Relaxed structures: Rb2ZnP2Se6

One point defect at a time was put into Rb2ZnP2Se6: Zn vacancy; Se vacancy (site 3 of 6); Rb vacancy (7-fold site). The perfect cell has 44 atoms. Its lattice was held, and the atoms relaxed.

Rb2ZnP2Se6 (P-1), relaxed in PBEsol:
{"group": "P-1", "cell": {"a": 7.351, "b": 7.849, "c": 12.432, "alpha": 107.06, "beta": 91.98, "gamma": 111.93}, "sites": [["P", "2i", 0.3435, 0.8836, 0.9749], ["P", "2i", 0.4059, 0.8381, 0.46], ["Rb", "2i", 0.1159, 0.2411, 0.4], ["Rb", "2i", 0.2066, 0.4212, 0.0977], ["Se", "2i", 0.1197, 0.7781, 0.3715], ["Se", "2i", 0.1871, 0.0086, 0.8838], ["Se", "2i", 0.2375, 0.878, 0.1403], ["Se", "2i", 0.3354, 0.6107, 0.866], ["Se", "2i", 0.3851, 0.7224, 0.6044], ["Se", "2i", 0.4046, 0.2566, 0.6583], ["Zn", "2i", 0.432, 0.032, 0.7543]]}

A neutral Zn vacancy in Rb2ZnP2Se6 (P-1), 44-atom cell, relaxed in PBEsol:
43
Lattice="4.4361 7.2704 0.0028 3.3982 -3.2048 -11.708 -10.2661 7.3044 -0.0522" pbc="T T T"
P 4.997 4.827 -11.675
P -2.365 4.905 -11.414
Se 0.157 -0.544 -10.772
Se -0.932 3.579 -10.364
Se 6.381 3.597 -10.405
Rb 0.801 6.859 -10.418
Rb 3.734 -0.633 -10.294
Se -3.1 6.483 -10.154
Se 2.569 2.534 -10.061
Se -4.842 2.781 -9.991
Zn 4.664 2.885 -8.828
Zn -2.696 2.987 -8.777
Se -1.769 0.943 -7.752
Se -4.673 8.25 -7.674
Se -0.96 8.089 -7.49
Se 1.976 0.798 -7.372
Se 3.84 4.487 -7.108
Rb -2.313 11.445 -7.019
Rb 0.332 3.85 -6.87
Se -3.132 4.435 -6.804
P 0.904 8.188 -6.396
P -6.439 8.34 -6.332
P 4.054 3.119 -5.387
P -3.413 2.866 -5.227
Se 1.051 6.605 -4.895
Rb 0.21 -0.334 -4.711
Se -6.283 6.943 -4.62
Rb -2.624 7.494 -4.618
Se -4.343 10.655 -4.388
Se -0.793 10.418 -4.118
Se 2.322 3.25 -4.001
Se -1.629 2.675 -3.923
Zn -7.054 8.569 -2.902
Se 1.841 7.679 -2.41
Se 0.888 5.45 -1.663
Se -4.946 8.795 -1.661
Rb -3.441 4.782 -1.607
Se -6.792 5.072 -1.516
Se -8.879 7.984 -1.374
Se -1.847 7.838 -1.156
Rb -5.992 11.953 -1.154
P -7.444 6.688 -0.253
P -0.242 6.773 -0.217

A neutral Se vacancy (site 3 of 6) in Rb2ZnP2Se6 (P-1), 44-atom cell, relaxed in PBEsol:
43
Lattice="4.4361 7.2704 0.0028 3.3982 -3.2048 -11.708 -10.2661 7.3044 -0.0522" pbc="T T T"
P -2.38 4.869 -11.476
P 4.845 4.725 -11.404
Rb 0.729 6.799 -10.656
Rb 3.556 -0.413 -10.566
Se 6.481 3.532 -10.392
Se -0.926 3.559 -10.399
Se -3.169 6.408 -10.204
Se 4.126 6.285 -10.079
Se -0.387 9.941 -10.116
Zn -2.719 2.881 -8.866
Zn 5.078 2.873 -8.614
Se -1.906 0.843 -7.747
Se -4.763 8.026 -7.71
Se 1.897 0.856 -7.517
Se -1.081 8.273 -7.385
Se 3.882 4.424 -7.26
Se -3.279 4.497 -7.054
Rb 0.347 4.151 -7.027
Rb -6.713 4.328 -7.05
P -6.565 8.293 -6.404
P 0.812 8.299 -6.348
P 4.054 3.052 -5.47
P -3.21 3.033 -5.373
Rb 0.072 -0.141 -4.783
Se 0.922 6.847 -4.67
Se -6.464 6.917 -4.66
Rb -2.85 7.266 -4.651
Se -4.317 10.525 -4.508
Se -1.333 3.086 -4.317
Se 2.346 3.276 -4.078
Se -0.518 10.488 -4.007
Zn -7.092 8.59 -2.927
Zn 0.267 8.431 -2.849
Se -4.957 8.794 -1.71
Se -2.077 1.4 -1.6
Se -6.613 5.068 -1.65
Se 0.682 4.957 -1.467
Se -8.873 7.896 -1.399
Se -1.491 7.774 -1.313
Rb -6.145 11.946 -1.254
Rb -3.158 4.596 -1.221
P -7.392 6.599 -0.355
P -0.168 6.406 -0.056

A neutral Rb vacancy (7-fold site) in Rb2ZnP2Se6 (P-1), 44-atom cell, relaxed in PBEsol (doubtful: the result may have an error that comes from the set-up or the analysis):
43
Lattice="4.4361 7.2704 0.0028 3.3982 -3.2048 -11.708 -10.2661 7.3044 -0.0522" pbc="T T T"
P 4.982 4.746 -11.467
P -2.352 4.864 -11.459
Rb 0.794 6.761 -10.648
Se -0.874 3.553 -10.428
Se 6.451 3.543 -10.327
Se 4.216 6.379 -10.289
Rb 3.619 -0.647 -10.152
Se -3.115 6.401 -10.162
Se -0.336 9.932 -10.119
Se 2.542 2.718 -9.949
Zn -2.654 2.863 -8.883
Zn 4.714 2.958 -8.74
Se -1.762 0.868 -7.743
Se -4.796 8.228 -7.661
Se -0.916 7.908 -7.56
Se 1.832 1.043 -7.336
Rb 0.298 4.256 -7.056
Se -3.427 4.438 -7.13
Se 3.843 4.545 -7.065
P 0.889 8.204 -6.421
P -6.551 8.397 -6.326
P -3.323 2.988 -5.467
P 4.026 3.146 -5.359
Rb -2.902 7.423 -4.814
Rb 0.162 -0.196 -4.675
Se 1.034 6.804 -4.705
Se -6.456 6.967 -4.636
Se -1.457 3.112 -4.37
Se -4.362 10.669 -4.372
Se -0.637 10.357 -4.107
Se 2.298 3.316 -3.976
Zn 0.258 8.396 -2.948
Zn -7.104 8.605 -2.908
Se -6.589 5.083 -1.679
Se 2.394 8.546 -1.747
Se -4.954 8.806 -1.705
Se 0.663 4.79 -1.376
Se -1.511 7.709 -1.401
Rb -3.127 4.521 -1.305
Se -8.859 7.906 -1.348
Rb -6.117 11.953 -1.178
P -7.365 6.593 -0.351
P -0.057 6.47 -0.247
